Relaxed structures: I4/mcm Mo5Ge3(110) on Pnma SrH2(100)

3 cells of Mo5Ge3(110) on 4 of SrH2(100), with [1-1-3] along [021]; the film is strained by +4.8% and +3.1% in the plane and −2.6% along its normal. The learned potential PET-MAD placed the film on the substrate, for up to three pairs of terminations. DFT then relaxed up to 6 Å on each side of the interface, with the rest of the substrate held and the rest of the film rigid, and the same atoms of each slab alone.

The interface (36 Ge, 96 H, 60 Mo and 48 Sr atoms), relaxed in r2SCAN+rVV10:
240
Lattice="7.6627 7.2865 0 -7.6627 7.2865 0 0 0 46.08" pbc="T T F"
H -4.786 4.979 7.137
H -0.955 4.979 7.137
H 2.877 4.979 7.137
H -0.955 12.266 7.137
H -4.784 7.912 7.411
H -0.952 7.912 7.411
H 2.879 7.912 7.411
H 6.71 7.912 7.411
Sr -2.866 6.364 8.007
Sr 0.965 6.364 8.007
Sr 4.797 6.364 8.007
Sr 0.965 13.65 8.007
Sr -0.955 2.851 8.358
Sr 2.877 2.851 8.358
Sr -0.955 10.138 8.358
Sr 2.877 10.138 8.358
H -2.873 4.082 8.949
H 0.959 4.082 8.949
H -2.873 11.369 8.949
H 0.959 11.369 8.949
H 0.962 1.266 9.594
H -2.869 8.553 9.594
H 0.962 8.553 9.594
H 4.794 8.553 9.594
H -4.786 5.961 9.978
H -0.955 5.961 9.978
H 2.877 5.961 9.978
H -0.955 13.247 9.978
H -0.955 3.109 10.764
H 2.876 3.109 10.764
H -0.955 10.395 10.764
H 2.876 10.395 10.764
Sr -2.87 4.469 11.334
Sr 0.961 4.469 11.334
Sr -2.87 11.755 11.334
Sr 0.961 11.755 11.334
Sr -4.787 8.076 11.425
Sr -0.956 8.076 11.425
Sr 2.876 8.076 11.425
Sr 6.707 8.076 11.425
H -6.703 6.769 12.071
H -2.872 6.769 12.071
H 0.96 6.769 12.071
H 4.791 6.769 12.071
H 0.958 2.345 12.797
H -2.873 9.632 12.797
H 0.958 9.632 12.797
H 4.789 9.632 12.797
H -4.789 4.941 13.135
H -0.958 4.941 13.135
H 2.874 4.941 13.135
H -0.958 12.228 13.135
H -4.789 7.804 13.887
H -0.958 7.804 13.887
H 2.874 7.804 13.887
H 6.705 7.804 13.887
Sr -6.705 6.466 14.479
Sr -2.873 6.466 14.479
Sr 0.958 6.466 14.479
Sr 4.789 6.466 14.479
Sr -0.958 2.823 14.613
Sr 2.874 2.823 14.613
Sr -0.958 10.11 14.613
Sr 2.874 10.11 14.613
H -2.873 4.161 15.205
H 0.958 4.161 15.205
H -2.873 11.448 15.205
H 0.958 11.448 15.205
H 0.958 1.298 15.957
H -2.873 8.585 15.957
H 0.958 8.585 15.957
H 4.789 8.585 15.957
H -4.789 5.988 16.295
H -0.958 5.988 16.295
H 2.873 5.988 16.295
H -0.958 13.275 16.295
H -0.958 3.125 17.047
H 2.874 3.125 17.047
H -0.958 10.412 17.047
H 2.874 10.412 17.047
Sr -2.873 4.463 17.639
Sr 0.958 4.463 17.639
Sr -2.873 11.75 17.639
Sr 0.958 11.75 17.639
Sr -4.789 8.107 17.772
Sr -0.958 8.106 17.772
Sr 2.873 8.107 17.772
Sr 6.705 8.106 17.772
H -6.705 6.768 18.365
H -2.873 6.768 18.365
H 0.958 6.768 18.365
H 4.789 6.769 18.365
H 0.958 2.345 19.116
H -2.873 9.632 19.116
H 0.958 9.632 19.116
H 4.789 9.632 19.116
H -4.789 4.941 19.454
H -0.958 4.941 19.454
H 2.874 4.941 19.454
H -0.958 12.228 19.454
H -4.814 7.816 20.217
H -0.936 7.806 20.202
H 2.876 7.83 20.221
H 6.708 7.823 20.229
Sr -6.702 6.447 20.803
Sr 0.961 6.469 20.78
Sr 4.79 6.511 20.782
Sr -0.972 2.84 20.898
Sr 2.905 2.82 20.9
Sr -2.886 6.556 20.91
Sr -0.975 10.101 20.86
Sr 2.87 10.152 20.91
H -2.854 11.52 21.349
H 0.966 4.13 21.381
H -2.862 4.166 21.416
H 0.912 11.393 21.407
H -2.826 8.95 22.18
H -4.92 5.641 22.377
H 0.972 8.431 22.531
H 0.988 1.207 22.574
H -0.825 5.951 22.569
H 4.785 8.307 22.574
H 2.85 5.95 22.71
H -0.835 13.288 22.771
H -1.13 3.1 23.298
H 2.859 3.182 23.305
H 2.936 10.22 23.313
H -0.857 10.37 23.267
H -2.976 6.95 23.634
Sr -2.801 11.702 23.726
Sr 0.875 4.409 23.756
Sr -3.017 4.603 23.803
Sr 1.065 11.626 23.808
Sr -1.034 8.123 24.198
Sr 2.838 7.927 24.327
Sr 6.669 8.157 24.339
Sr -4.715 8.377 24.499
H -5.071 6.007 24.977
H 0.633 6.522 25.091
H 4.939 6.531 25.083
H -2.667 9.722 25.15
H 0.667 2.428 25.203
H 1.383 9.402 25.898
H 4.105 9.325 26.048
Ge 2.749 4.552 26.598
Ge -2.271 4.626 26.729
Mo -4.977 5.522 26.742
Ge 0.024 11.933 26.682
Mo 0.249 3.288 26.785
Mo 0.262 5.752 26.77
Mo 5.195 5.775 26.787
Mo 2.721 10.392 26.765
Mo -2.426 10.557 26.78
Mo 0.236 9.389 27.734
Mo 5.227 9.36 27.714
Mo -2.381 7.101 27.789
Mo -4.938 9.378 27.847
Mo 0.174 14.373 27.804
Mo 2.732 7.034 27.871
Ge -4.929 6.979 28.871
Ge 0.159 7.021 28.941
Ge 0.109 2.124 28.994
Mo 1.461 4.548 29.027
Mo 3.988 4.549 29.034
Mo -3.642 4.551 29.049
Ge 5.297 7.024 28.963
Ge -2.328 9.417 28.992
Ge 2.738 9.387 29.045
Mo 1.429 11.836 29.018
Mo -1.116 4.562 29.089
Mo -1.096 11.851 29.076
Mo -2.384 7.023 30.229
Mo 0.179 14.311 30.243
Mo 2.727 6.998 30.29
Mo -4.937 9.341 30.283
Mo 0.173 9.342 30.273
Mo 5.287 9.354 30.286
Ge -2.415 4.538 31.325
Ge 2.722 4.528 31.31
Mo -4.938 5.976 31.308
Mo 0.172 5.976 31.341
Mo 5.284 5.969 31.345
Ge 0.215 11.822 31.315
Mo 0.176 3.104 31.363
Mo -2.379 10.396 31.359
Mo 2.716 10.373 31.373
Ge -6.213 8.18 32.385
Ge -3.66 8.181 32.386
Ge -1.105 8.18 32.385
Ge 1.449 8.181 32.386
Ge 4.004 8.18 32.385
Ge 6.557 8.181 32.386
Mo -2.382 3.125 33.415
Mo 2.726 3.125 33.415
Mo -2.381 5.949 33.415
Mo 2.727 5.949 33.415
Mo 0.172 10.411 33.415
Mo 0.173 13.235 33.415
Ge 0.173 4.536 33.486
Ge -2.381 11.822 33.486
Ge 2.728 11.822 33.486
Mo 0.17 2.053 34.456
Mo -4.935 7.019 34.458
Mo 0.174 7.019 34.458
Mo 5.282 7.019 34.458
Mo -2.384 9.339 34.456
Mo 2.724 9.339 34.456
Ge -2.378 7.029 35.75
Ge 2.731 7.029 35.75
Ge 0.176 14.316 35.75
Mo -3.663 4.537 35.77
Mo -1.103 4.535 35.772
Mo 1.445 4.537 35.77
Mo 4.005 4.535 35.772
Ge -4.939 9.335 35.75
Ge 0.169 9.335 35.75
Ge 5.278 9.335 35.75
Mo -1.109 11.824 35.77
Mo 1.451 11.822 35.772
Mo -4.931 6.881 37.044
Mo 0.178 6.881 37.044
Mo 5.286 6.881 37.044
Mo 0.171 2.196 37.05
Mo -2.383 9.483 37.05
Mo 2.725 9.483 37.05
Mo -2.381 3.122 38.026
Mo 2.727 3.122 38.026
Mo -2.38 5.954 38.024
Mo 2.728 5.954 38.024
Mo 0.173 10.408 38.026
Mo 0.174 13.241 38.024
Ge 0.179 4.536 38.208
Ge -2.375 11.823 38.208
Ge 2.733 11.823 38.208
Ge -6.218 8.178 38.962
Ge -3.665 8.185 38.965
Ge -1.11 8.178 38.962
Ge 1.444 8.185 38.965
Ge 3.998 8.178 38.962
Ge 6.552 8.185 38.965

The strained slab of I4/mcm Mo5Ge3(110) alone (36 Ge and 60 Mo atoms), relaxed in r2SCAN+rVV10:
96
Lattice="7.6627 7.2865 0 -7.6627 7.2865 0 0 0 25.6" pbc="T T F"
Ge -2.382 4.579 6.449
Ge 2.726 4.579 6.449
Ge 0.172 11.866 6.449
Mo 0.173 3.419 6.849
Mo -2.381 10.706 6.849
Mo 2.727 10.706 6.849
Mo -4.937 5.738 6.851
Mo 0.171 5.738 6.851
Mo 5.279 5.738 6.851
Mo -2.385 6.945 7.867
Mo 2.724 6.945 7.867
Mo -4.935 9.5 7.867
Mo 0.174 9.5 7.867
Mo 5.282 9.5 7.867
Mo 0.17 14.232 7.867
Ge 0.173 2.075 8.969
Mo -3.657 4.579 9.036
Mo -1.108 4.578 9.036
Mo 1.452 4.579 9.036
Mo 4 4.578 9.036
Ge -4.938 7.083 8.969
Ge 0.17 7.083 8.969
Ge 5.279 7.083 8.969
Ge -2.381 9.361 8.969
Ge 2.727 9.361 8.969
Mo -1.102 11.865 9.036
Mo 1.446 11.865 9.036
Mo -2.383 7.059 10.34
Mo 2.725 7.059 10.34
Mo -4.936 9.385 10.34
Mo 0.173 9.385 10.34
Mo 5.281 9.385 10.34
Mo 0.171 14.345 10.34
Mo 0.172 3.136 11.348
Ge -2.382 4.579 11.32
Ge 2.726 4.579 11.32
Mo -4.937 6.02 11.347
Mo 0.172 6.02 11.347
Mo 5.28 6.02 11.347
Mo -2.382 10.422 11.348
Mo 2.726 10.422 11.348
Ge 0.172 11.865 11.32
Ge -6.214 8.221 12.408
Ge -3.66 8.222 12.409
Ge -1.105 8.221 12.408
Ge 1.448 8.222 12.409
Ge 4.003 8.221 12.408
Ge 6.557 8.222 12.409
Mo -2.382 3.166 13.438
Mo 2.726 3.166 13.438
Mo -2.382 5.99 13.438
Mo 2.727 5.99 13.438
Mo 0.172 10.452 13.438
Mo 0.172 13.277 13.438
Ge 0.173 4.577 13.509
Ge -2.381 11.864 13.509
Ge 2.727 11.864 13.509
Mo 0.169 2.094 14.48
Mo -4.935 7.06 14.482
Mo 0.173 7.06 14.482
Mo 5.282 7.06 14.482
Mo -2.385 9.381 14.48
Mo 2.724 9.381 14.48
Mo -3.664 4.578 15.794
Mo -1.103 4.577 15.795
Mo 1.445 4.578 15.794
Mo 4.005 4.577 15.795
Ge -2.378 7.07 15.773
Ge 2.73 7.07 15.773
Ge -4.94 9.376 15.774
Ge 0.169 9.376 15.774
Ge 5.277 9.376 15.774
Mo -1.109 11.865 15.794
Mo 1.451 11.863 15.795
Ge 0.176 14.357 15.773
Mo 0.17 2.238 17.074
Mo -4.931 6.922 17.068
Mo 0.177 6.922 17.068
Mo 5.286 6.922 17.068
Mo -2.384 9.524 17.074
Mo 2.725 9.524 17.074
Mo -2.382 3.163 18.05
Mo 2.727 3.163 18.05
Mo -2.38 5.995 18.048
Mo 2.728 5.995 18.048
Mo 0.173 10.45 18.05
Mo 0.174 13.282 18.048
Ge 0.178 4.577 18.232
Ge -2.376 11.864 18.232
Ge 2.733 11.864 18.232
Ge -6.219 8.219 18.985
Ge -3.665 8.226 18.989
Ge -1.11 8.219 18.985
Ge 1.443 8.226 18.989
Ge 3.998 8.219 18.985
Ge 6.552 8.226 18.989

The interface (36 Ge, 96 H, 60 Mo and 48 Sr atoms), relaxed in r2SCAN+rVV10:
240
Lattice="7.6627 7.2865 0 -7.6627 7.2865 0 0 0 46.08" pbc="T T F"
H -4.786 4.979 7.045
H -0.955 4.979 7.045
H 2.877 4.979 7.045
H -0.955 12.266 7.045
H -4.784 7.912 7.319
H -0.952 7.912 7.319
H 2.879 7.912 7.319
H 6.71 7.912 7.319
Sr -2.866 6.364 7.915
Sr 0.965 6.364 7.915
Sr 4.797 6.364 7.915
Sr 0.965 13.65 7.915
Sr -0.955 2.851 8.266
Sr 2.877 2.851 8.266
Sr -0.955 10.138 8.266
Sr 2.877 10.138 8.266
H -2.873 4.082 8.857
H 0.959 4.082 8.857
H -2.873 11.369 8.857
H 0.959 11.369 8.857
H 0.962 1.266 9.502
H -2.869 8.553 9.502
H 0.962 8.553 9.502
H 4.794 8.553 9.502
H -4.786 5.961 9.887
H -0.955 5.961 9.887
H 2.877 5.961 9.887
H -0.955 13.247 9.887
H -0.955 3.109 10.672
H 2.876 3.109 10.672
H -0.955 10.395 10.672
H 2.876 10.395 10.672
Sr -2.87 4.469 11.242
Sr 0.961 4.469 11.242
Sr -2.87 11.755 11.242
Sr 0.961 11.755 11.242
Sr -4.787 8.076 11.333
Sr -0.956 8.076 11.333
Sr 2.876 8.076 11.333
Sr 6.707 8.076 11.333
H -6.703 6.769 11.979
H -2.872 6.769 11.979
H 0.96 6.769 11.979
H 4.791 6.769 11.979
H 0.958 2.345 12.705
H -2.873 9.632 12.705
H 0.958 9.632 12.705
H 4.789 9.632 12.705
H -4.789 4.941 13.043
H -0.958 4.941 13.043
H 2.874 4.941 13.043
H -0.958 12.228 13.043
H -4.789 7.804 13.795
H -0.958 7.804 13.795
H 2.874 7.804 13.795
H 6.705 7.804 13.795
Sr -6.705 6.466 14.388
Sr -2.873 6.466 14.388
Sr 0.958 6.466 14.388
Sr 4.789 6.466 14.388
Sr -0.958 2.823 14.521
Sr 2.874 2.823 14.521
Sr -0.958 10.11 14.521
Sr 2.874 10.11 14.521
H -2.873 4.161 15.113
H 0.958 4.161 15.113
H -2.873 11.448 15.113
H 0.958 11.448 15.113
H 0.958 1.298 15.865
H -2.873 8.585 15.865
H 0.958 8.585 15.865
H 4.789 8.585 15.865
H -4.789 5.988 16.203
H -0.958 5.988 16.203
H 2.873 5.988 16.203
H -0.958 13.275 16.203
H -0.958 3.125 16.955
H 2.874 3.125 16.955
H -0.958 10.412 16.955
H 2.874 10.412 16.955
Sr -2.873 4.463 17.547
Sr 0.958 4.463 17.547
Sr -2.873 11.75 17.547
Sr 0.958 11.75 17.547
Sr -4.789 8.107 17.68
Sr -0.958 8.106 17.68
Sr 2.873 8.107 17.68
Sr 6.705 8.106 17.68
H -6.705 6.768 18.273
H -2.873 6.768 18.273
H 0.958 6.768 18.273
H 4.789 6.769 18.273
H 0.958 2.345 19.024
H -2.873 9.632 19.024
H 0.958 9.632 19.024
H 4.789 9.632 19.024
H -4.789 4.941 19.362
H -0.958 4.941 19.362
H 2.874 4.941 19.362
H -0.958 12.228 19.362
H -4.768 7.806 20.129
H -0.965 7.81 20.137
H 6.743 7.781 20.122
H 2.847 7.801 20.177
Sr -1.017 2.819 20.702
Sr -6.671 6.444 20.721
Sr 0.933 6.439 20.7
Sr -2.866 6.486 20.748
Sr 2.869 2.815 20.789
Sr 4.81 6.503 20.769
Sr 2.895 10.175 20.817
Sr -0.905 10.125 20.893
H 0.911 4.104 21.284
H -2.843 4.234 21.447
H -2.875 11.435 21.368
H 0.99 11.458 21.477
H 4.783 8.791 21.927
H 0.904 8.524 22.217
H -2.782 8.516 22.344
H 1.016 1.317 22.352
H -0.672 13.267 22.525
H 2.503 5.824 22.601
H -4.815 6.063 22.636
H -0.871 5.958 22.814
H -0.974 3.032 22.986
H 2.878 2.983 23.214
H 2.876 10.515 23.169
H 4.724 6.724 23.321
H -0.914 10.45 23.346
Sr 0.909 4.131 23.685
Sr 4.654 4.436 23.749
Sr 6.553 8.093 23.828
Sr 2.938 8.175 23.753
Sr -2.735 4.211 24.004
Sr -4.693 8.035 24.103
Sr -0.812 8.163 24.132
Sr 0.948 11.885 24.074
H 4.713 9.182 24.778
H -0.669 2.949 25.193
H -2.692 7.155 25.2
H -2.971 9.76 25.182
H 1.735 9.941 25.24
H -7.24 6.977 25.317
H 1.429 7.461 25.287
Ge -4.431 5.2 26.281
Ge -1.761 12.499 26.369
Ge 0.803 5.173 26.49
Ge 4.643 8.879 26.69
Ge -5.667 8.897 26.893
Mo -0.558 2.987 26.99
Mo 7.337 7.3 26.993
Mo -2.978 7.363 27.019
Mo 1.989 7.439 27.003
Ge -0.49 8.838 27.028
Mo -2.991 10.104 26.979
Mo 2.025 10.137 27.009
Mo -2.895 3.901 27.93
Mo 4.409 6.574 27.945
Mo 2.409 3.899 27.992
Mo -0.788 6.395 27.995
Mo -5.774 6.462 27.986
Mo -0.245 11.253 27.988
Mo 5.9 8.815 29.244
Mo 0.763 1.608 29.263
Ge -0.483 4.022 29.315
Ge -3.147 6.337 29.32
Ge 2.048 6.329 29.301
Mo -4.311 8.786 29.277
Mo 0.822 8.751 29.31
Mo -1.794 8.864 29.313
Mo 3.348 8.851 29.25
Ge -2.93 11.335 29.267
Ge 2.125 11.288 29.295
Ge -0.536 13.661 29.314
Mo -3.016 4.037 30.583
Mo 2.134 4.023 30.56
Mo -5.655 6.33 30.602
Mo -0.563 6.346 30.566
Mo 4.591 6.339 30.571
Mo -0.432 11.302 30.564
Mo -0.489 2.954 31.629
Mo -3.044 7.417 31.628
Mo 2.065 7.417 31.628
Mo 7.173 7.417 31.628
Ge -5.597 8.829 31.558
Ge -0.489 8.829 31.558
Ge 4.62 8.829 31.558
Mo -3.043 10.241 31.629
Mo 2.066 10.241 31.629
Ge -4.322 5.186 32.659
Ge -1.767 5.185 32.658
Ge 0.787 5.186 32.659
Ge 3.342 5.185 32.658
Ge -1.768 12.473 32.659
Ge 0.787 12.472 32.658
Mo -3.043 2.954 33.688
Mo 2.065 2.954 33.688
Mo -5.598 7.417 33.688
Mo -0.49 7.417 33.688
Mo 4.619 7.417 33.688
Mo -0.489 10.241 33.688
Ge -0.489 1.541 33.759
Ge -3.043 8.828 33.759
Ge 2.066 8.828 33.759
Mo -0.446 4.011 34.726
Mo -3.09 6.358 34.724
Mo 2.019 6.358 34.724
Mo -3 11.297 34.726
Mo 2.108 11.297 34.726
Mo -0.535 13.645 34.724
Mo 0.783 1.493 36.047
Ge -2.976 4.053 36.01
Ge 2.132 4.053 36.01
Ge -5.668 6.321 36.011
Ge -0.56 6.321 36.011
Ge 4.549 6.321 36.011
Mo -1.772 8.779 36.047
Mo 3.337 8.779 36.047
Mo -4.324 8.876 36.045
Mo 0.785 8.876 36.045
Mo 5.893 8.876 36.045
Ge -0.422 11.339 36.01
Mo -0.286 3.923 37.329
Mo -3.248 6.45 37.337
Mo 1.86 6.45 37.337
Mo -2.84 11.21 37.329
Mo 2.269 11.21 37.329
Mo -0.694 13.737 37.337
Mo -3.022 2.892 38.22
Mo 2.086 2.892 38.22
Mo -5.607 7.483 38.224
Mo -0.499 7.483 38.224
Mo 4.609 7.483 38.224
Mo -0.468 10.179 38.22
Ge -0.488 1.542 38.484
Ge -3.042 8.828 38.484
Ge 2.066 8.828 38.484
Ge -1.768 5.184 38.998
Ge 3.341 5.184 38.998
Ge 0.787 12.47 38.998

The strained slab of I4/mcm Mo5Ge3(110) alone (36 Ge and 60 Mo atoms), relaxed in r2SCAN+rVV10:
96
Lattice="7.6627 7.2865 0 -7.6627 7.2865 0 0 0 25.92" pbc="T T F"
Ge -4.316 5.201 6.678
Ge 0.791 5.202 6.678
Ge -1.762 12.488 6.676
Ge -5.594 8.845 7.098
Ge -0.485 8.845 7.098
Ge 4.623 8.844 7.098
Mo -0.446 2.897 7.411
Mo -3.079 7.505 7.41
Mo 2.03 7.503 7.41
Mo 7.138 7.503 7.409
Mo -3 10.186 7.41
Mo 2.108 10.185 7.411
Mo -2.808 3.918 8.306
Mo 2.301 3.919 8.305
Mo -5.827 6.484 8.304
Mo -0.719 6.485 8.305
Mo 4.39 6.483 8.305
Mo -0.254 11.206 8.306
Mo 0.79 1.624 9.567
Ge -0.434 4.059 9.614
Ge -3.093 6.343 9.614
Ge 2.016 6.344 9.614
Mo -4.316 8.779 9.567
Mo 0.792 8.779 9.567
Mo 5.901 8.778 9.567
Mo -1.764 8.91 9.567
Mo 3.344 8.91 9.567
Ge -2.988 11.345 9.615
Ge 2.121 11.346 9.614
Ge -0.538 13.63 9.614
Mo -2.976 4.026 10.886
Mo 2.133 4.025 10.886
Mo -5.659 6.378 10.886
Mo -0.55 6.378 10.886
Mo 4.558 6.378 10.886
Mo -0.421 11.312 10.886
Mo -0.485 2.97 11.93
Mo -3.04 7.433 11.93
Mo 2.068 7.432 11.93
Mo 7.177 7.432 11.93
Ge -5.594 8.845 11.859
Ge -0.485 8.845 11.859
Ge 4.623 8.845 11.859
Mo -3.039 10.257 11.93
Mo 2.069 10.257 11.93
Ge -4.318 5.202 12.96
Ge -1.763 5.201 12.959
Ge 0.79 5.202 12.96
Ge 3.345 5.201 12.959
Ge -1.764 12.488 12.96
Ge 0.791 12.488 12.959
Mo -3.04 2.97 13.989
Mo 2.069 2.97 13.989
Mo -5.595 7.432 13.989
Mo -0.486 7.432 13.989
Mo 4.622 7.432 13.989
Mo -0.485 10.257 13.989
Ge -0.485 1.557 14.06
Ge -3.039 8.844 14.06
Ge 2.069 8.843 14.06
Mo -0.443 4.027 15.027
Mo -3.086 6.374 15.025
Mo 2.022 6.374 15.025
Mo -2.997 11.313 15.027
Mo 2.112 11.313 15.027
Mo -0.532 13.66 15.025
Mo 0.786 1.509 16.348
Ge -2.972 4.069 16.311
Ge 2.136 4.069 16.311
Ge -5.664 6.336 16.312
Ge -0.556 6.336 16.312
Ge 4.553 6.336 16.312
Mo -1.768 8.795 16.348
Mo 3.34 8.795 16.348
Mo -4.32 8.892 16.346
Mo 0.788 8.892 16.346
Mo 5.897 8.892 16.346
Ge -0.418 11.355 16.311
Mo -0.282 3.939 17.63
Mo -3.245 6.466 17.638
Mo 1.864 6.466 17.638
Mo -2.836 11.226 17.63
Mo 2.272 11.226 17.63
Mo -0.69 13.753 17.638
Mo -3.019 2.908 18.521
Mo 2.09 2.908 18.521
Mo -5.604 7.499 18.525
Mo -0.495 7.499 18.525
Mo 4.613 7.499 18.525
Mo -0.464 10.194 18.521
Ge -0.484 1.558 18.785
Ge -3.038 8.844 18.785
Ge 2.07 8.844 18.785
Ge -1.764 5.199 19.299
Ge 3.345 5.199 19.299
Ge 0.79 12.486 19.299

The interface (36 Ge, 96 H, 60 Mo and 48 Sr atoms), relaxed in r2SCAN+rVV10:
240
Lattice="7.6627 7.2865 0 -7.6627 7.2865 0 0 0 44.8" pbc="T T F"
H -4.786 4.979 6.58
H -0.955 4.979 6.58
H 2.877 4.979 6.58
H -0.955 12.266 6.58
H -4.784 7.912 6.854
H -0.952 7.912 6.854
H 2.879 7.912 6.854
H 6.71 7.912 6.854
Sr -2.866 6.364 7.449
Sr 0.965 6.364 7.449
Sr 4.797 6.364 7.449
Sr 0.965 13.65 7.449
Sr -0.955 2.851 7.801
Sr 2.877 2.851 7.801
Sr -0.955 10.138 7.801
Sr 2.877 10.138 7.801
H -2.873 4.082 8.392
H 0.959 4.082 8.392
H -2.873 11.369 8.392
H 0.959 11.369 8.392
H 0.962 1.266 9.037
H -2.869 8.553 9.037
H 0.962 8.553 9.037
H 4.794 8.553 9.037
H -4.786 5.961 9.421
H -0.955 5.961 9.421
H 2.877 5.961 9.421
H -0.955 13.247 9.421
H -0.955 3.109 10.207
H 2.876 3.109 10.207
H -0.955 10.395 10.207
H 2.876 10.395 10.207
Sr -2.87 4.469 10.777
Sr 0.961 4.469 10.777
Sr -2.87 11.755 10.777
Sr 0.961 11.755 10.777
Sr -4.787 8.076 10.868
Sr -0.956 8.076 10.868
Sr 2.876 8.076 10.868
Sr 6.707 8.076 10.868
H -6.703 6.769 11.514
H -2.872 6.769 11.514
H 0.96 6.769 11.514
H 4.791 6.769 11.514
H 0.958 2.345 12.24
H -2.873 9.632 12.24
H 0.958 9.632 12.24
H 4.789 9.632 12.24
H -4.789 4.941 12.578
H -0.958 4.941 12.578
H 2.874 4.941 12.578
H -0.958 12.228 12.578
H -4.789 7.804 13.33
H -0.958 7.804 13.33
H 2.874 7.804 13.33
H 6.705 7.804 13.33
Sr -6.705 6.466 13.922
Sr -2.873 6.466 13.922
Sr 0.958 6.466 13.922
Sr 4.789 6.466 13.922
Sr -0.958 2.823 14.056
Sr 2.874 2.823 14.056
Sr -0.958 10.11 14.056
Sr 2.874 10.11 14.056
H -2.873 4.161 14.648
H 0.958 4.161 14.648
H -2.873 11.448 14.648
H 0.958 11.448 14.648
H 0.958 1.298 15.4
H -2.873 8.585 15.4
H 0.958 8.585 15.4
H 4.789 8.585 15.4
H -4.789 5.988 15.738
H -0.958 5.988 15.738
H 2.873 5.988 15.738
H -0.958 13.275 15.738
H -0.958 3.125 16.489
H 2.874 3.125 16.489
H -0.958 10.412 16.489
H 2.874 10.412 16.489
Sr -2.873 4.463 17.082
Sr 0.958 4.463 17.082
Sr -2.873 11.75 17.082
Sr 0.958 11.75 17.082
Sr -4.789 8.107 17.215
Sr -0.958 8.106 17.215
Sr 2.873 8.107 17.215
Sr 6.705 8.106 17.215
H -6.705 6.768 17.808
H -2.873 6.768 17.808
H 0.958 6.768 17.808
H 4.789 6.769 17.808
H 0.958 2.345 18.559
H -2.873 9.632 18.559
H 0.958 9.632 18.559
H 4.789 9.632 18.559
H -4.789 4.941 18.897
H -0.958 4.941 18.897
H 2.874 4.941 18.897
H -0.958 12.228 18.897
H -4.809 7.803 19.697
H -0.94 7.803 19.696
H 2.848 7.81 19.708
H 6.727 7.81 19.707
Sr -6.705 6.396 20.232
Sr 0.955 6.396 20.233
Sr -0.976 2.859 20.33
Sr -2.875 6.513 20.313
Sr 4.788 6.506 20.267
Sr 2.89 10.146 20.329
Sr 2.887 2.835 20.357
Sr -0.974 10.121 20.357
H 0.961 4.072 20.947
H -2.875 4.218 20.929
H 0.951 11.359 20.946
H -2.875 11.493 20.891
H -2.875 8.834 21.617
H 4.787 8.845 21.568
H 0.97 1.237 21.854
H 0.938 8.524 21.855
H 2.58 5.83 22.084
H -5.119 5.857 22.105
H -0.634 5.857 22.106
H -0.67 13.117 22.083
H -2.877 6.692 22.748
H 4.785 6.72 22.698
H -0.938 3.066 22.763
H 2.849 10.352 22.762
H 2.883 3.027 22.862
H -0.973 10.315 22.864
Sr 2.974 8.021 23.319
Sr 6.596 8.021 23.319
Sr -2.877 11.741 23.278
Sr 0.966 4.294 23.382
Sr -2.877 4.365 23.356
Sr -4.705 7.968 23.424
Sr -1.051 7.97 23.427
Sr 0.946 11.582 23.381
H -6.683 6.54 24.283
H 0.918 6.539 24.282
H 4.781 9.426 24.603
H -2.881 8.881 24.856
H -0.281 2.451 25.299
H 2.174 9.737 25.297
Ge 3.503 6.102 25.716
Ge 6.054 6.105 25.717
Ge -4.155 6.024 25.766
Ge -1.614 6.026 25.768
Ge 0.955 6.289 25.911
Ge 0.939 13.576 25.912
Ge 4.778 9.69 26.434
Ge 2.298 2.532 26.582
Mo -2.884 8.521 26.641
Ge -0.404 9.817 26.583
Mo -0.389 3.739 26.743
Mo 2.283 11.025 26.744
Mo -0.378 1.247 26.796
Mo 2.273 8.534 26.795
Mo -2.884 11.147 26.846
Mo -2.885 4.84 27.741
Mo 4.777 7.361 27.747
Mo 2.252 4.911 27.76
Mo -5.331 7.409 27.761
Mo -0.435 7.407 27.761
Mo -0.359 12.196 27.76
Mo -1.63 2.502 29.017
Mo 0.95 2.484 29.007
Ge -0.315 4.964 29.042
Ge -2.884 7.353 29.022
Mo -4.176 9.804 29.021
Mo -1.594 9.804 29.022
Mo 0.943 9.771 29.007
Mo 3.523 9.789 29.017
Ge 2.207 12.252 29.041
Ge 4.777 4.991 29.084
Ge 2.211 7.309 29.065
Ge 7.345 7.308 29.066
Mo -2.886 5.028 30.346
Mo 2.211 5.009 30.358
Mo -5.403 7.271 30.352
Mo -0.364 7.271 30.352
Mo 4.778 7.275 30.372
Mo -0.32 12.296 30.357
Ge 2.224 2.495 31.319
Ge -0.33 9.781 31.319
Ge 4.778 9.781 31.319
Mo -0.331 1.083 31.389
Mo -0.33 3.907 31.39
Mo -2.885 8.369 31.389
Mo 2.224 8.369 31.389
Mo -2.884 11.194 31.39
Mo 2.224 11.194 31.39
Ge -4.163 6.139 32.42
Ge -1.608 6.138 32.419
Ge 0.946 6.139 32.42
Ge 3.5 6.138 32.419
Ge 6.054 6.139 32.42
Ge 0.946 13.425 32.419
Ge -0.334 2.494 33.483
Mo -2.884 3.904 33.469
Mo 2.225 3.904 33.469
Mo -5.44 8.372 33.469
Mo -0.331 8.372 33.469
Mo 4.777 8.372 33.469
Ge -2.888 9.781 33.483
Ge 2.221 9.781 33.483
Mo -0.329 11.19 33.469
Mo -0.329 4.927 34.482
Mo 4.78 4.927 34.482
Mo -2.889 7.348 34.483
Mo 2.22 7.348 34.483
Mo 7.328 7.348 34.483
Mo 2.226 12.213 34.482
Mo -1.611 2.495 35.78
Mo 0.943 2.497 35.779
Ge -2.886 5.039 35.828
Ge 2.222 5.039 35.828
Ge -5.446 7.239 35.824
Ge -0.337 7.239 35.824
Ge 4.771 7.239 35.824
Mo -4.166 9.782 35.78
Mo -1.611 9.783 35.779
Mo 0.943 9.782 35.78
Mo 3.497 9.783 35.779
Ge -0.332 12.326 35.828
Mo -0.328 4.803 36.988
Mo 4.78 4.803 36.988
Mo -2.887 7.475 36.994
Mo 2.222 7.475 36.994
Mo 7.33 7.475 36.994
Mo 2.226 12.09 36.988
Mo -2.879 3.651 37.928
Mo 2.23 3.651 37.928
Mo -5.438 8.612 37.928
Mo -0.33 8.612 37.928
Mo 4.779 8.612 37.928
Mo -0.325 10.937 37.928
Ge -0.324 2.492 38.216
Ge -2.878 9.779 38.216
Ge 2.23 9.779 38.216
